Relaxed structures: Fm-3m Ag(110) on Fddd Ag2SeO4(011)

4 cells of Ag(110) on 1 of Ag2SeO4(011), with [1-10] along [100]; the film is strained by +3.2% and +1.5% in the plane and −1.4% along its normal. The learned potential PET-MAD placed the film on the substrate, for up to three pairs of terminations. DFT then relaxed up to 6 Å on each side of the interface, with the rest of the substrate held and the rest of the film rigid, and the same atoms of each slab alone.

The interface (Ag56O48Se12), relaxed in r2SCAN+rVV10:
116
Lattice="5.9573 0 0 0 8.2914 0 0 0 48" pbc="T T F"
O 0.469 3.708 6.737
O 0.989 7.856 6.736
Ag 2.938 0.35 7.247
Ag 4.484 4.503 7.252
O 4.939 1.056 7.809
O 2.476 5.207 7.798
Se 1.495 3.872 8.009
Se 5.93 8.019 8.017
O 2.473 2.545 8.165
O 4.957 6.689 8.183
O 0.647 4.029 9.437
O 0.832 8.184 9.437
Ag 4.545 2.665 9.534
Ag 2.879 6.81 9.534
Ag 1.508 1.816 10.597
Ag 5.94 5.958 10.598
O 3.529 0.468 10.744
O 3.917 4.615 10.744
O 5.404 1.95 11.934
O 2.043 6.096 11.934
Se 4.468 0.583 12.108
Se 2.979 4.729 12.108
O 2.043 3.361 12.284
O 5.404 7.507 12.284
O 3.532 0.706 13.482
O 3.914 4.852 13.482
Ag 0 3.542 13.584
Ag 1.489 7.688 13.584
Ag 2.979 2.66 14.682
Ag 4.468 6.806 14.682
O 0.936 1.351 14.784
O 0.554 5.497 14.784
O 5.022 2.841 15.982
O 2.425 6.987 15.982
Se 0 1.474 16.157
Se 1.489 5.619 16.157
O 5.022 0.106 16.332
O 2.425 4.252 16.332
O 0.936 1.597 17.531
O 0.554 5.742 17.531
Ag 2.979 0.287 17.633
Ag 4.468 4.433 17.633
Ag 1.489 3.551 18.731
Ag 0 7.697 18.731
O 3.532 2.241 18.833
O 3.914 6.387 18.833
O 5.404 3.732 20.031
O 2.043 7.878 20.031
Se 4.468 2.364 20.206
Se 2.979 6.51 20.206
O 5.404 0.997 20.381
O 2.043 5.143 20.381
O 3.532 2.487 21.579
O 3.914 6.633 21.579
Ag 1.489 1.178 21.682
Ag 0 5.324 21.682
Ag 4.468 0.296 22.779
Ag 2.979 4.441 22.779
O 0.936 3.132 22.882
O 0.554 7.278 22.882
O 2.425 0.477 24.08
O 5.022 4.623 24.08
Se 0 3.255 24.255
Se 1.489 7.401 24.255
O 5.022 1.888 24.43
O 2.425 6.033 24.43
O 0.948 3.373 25.612
O 0.543 7.517 25.613
Ag 2.983 2.028 25.786
Ag 4.465 6.174 25.786
Ag 0.108 1.154 26.809
Ag 1.4 5.3 26.809
O 3.557 4.022 26.948
O 3.906 8.171 26.948
O 2.116 1.327 28.309
Se 4.463 4.062 28.335
O 5.349 5.471 28.307
Se 3.001 8.209 28.335
O 5.498 2.765 28.383
O 1.967 6.913 28.382
O 3.511 4.008 29.692
O 3.954 8.156 29.692
Ag 1.121 2.576 30.101
Ag 0.388 6.72 30.1
Ag 2.266 0.437 31.489
Ag 5.304 0.693 31.464
Ag 5.21 4.581 31.49
Ag 2.171 4.839 31.464
Ag 3.674 2.616 32.81
Ag 3.804 6.761 32.809
Ag 0.802 2.634 32.852
Ag 0.718 6.781 32.851
Ag 2.261 0.532 34.28
Ag 5.21 0.586 34.268
Ag 2.267 4.732 34.267
Ag 5.216 4.678 34.281
Ag 0.77 2.637 35.676
Ag 3.727 2.635 35.687
Ag 0.75 6.783 35.676
Ag 3.75 6.781 35.687
Ag 2.25 0.564 37.124
Ag 5.228 0.564 37.124
Ag 2.25 4.71 37.124
Ag 5.228 4.71 37.124
Ag 0.765 2.637 38.516
Ag 3.744 2.637 38.516
Ag 0.765 6.783 38.516
Ag 3.744 6.783 38.516
Ag 2.253 0.564 40.009
Ag 5.232 0.564 40.009
Ag 2.253 4.71 40.009
Ag 5.232 4.71 40.009
Ag 0.76 2.637 41.278
Ag 3.739 2.637 41.278
Ag 0.76 6.782 41.278
Ag 3.739 6.782 41.278

The strained slab of Fm-3m Ag(110) alone (Ag32), relaxed in r2SCAN+rVV10:
32
Lattice="5.9573 0 0 0 8.2914 0 0 0 23.04" pbc="T T F"
Ag 2.249 0.571 6.65
Ag 5.225 0.577 6.649
Ag 2.251 4.722 6.65
Ag 5.227 4.717 6.65
Ag 0.765 2.645 7.913
Ag 3.74 2.646 7.915
Ag 0.759 6.791 7.914
Ag 3.742 6.791 7.915
Ag 2.251 0.57 9.42
Ag 5.23 0.574 9.42
Ag 2.25 4.718 9.42
Ag 5.23 4.715 9.42
Ag 0.76 2.644 10.8
Ag 3.738 2.643 10.801
Ag 0.76 6.789 10.8
Ag 3.739 6.789 10.801
Ag 2.248 0.57 12.237
Ag 5.226 0.57 12.237
Ag 2.248 4.716 12.237
Ag 5.226 4.716 12.237
Ag 0.764 2.643 13.629
Ag 3.742 2.643 13.629
Ag 0.764 6.789 13.629
Ag 3.742 6.789 13.629
Ag 2.252 0.57 15.122
Ag 5.23 0.57 15.122
Ag 2.252 4.716 15.122
Ag 5.23 4.716 15.122
Ag 0.759 2.643 16.391
Ag 3.737 2.643 16.391
Ag 0.759 6.788 16.391
Ag 3.737 6.788 16.391
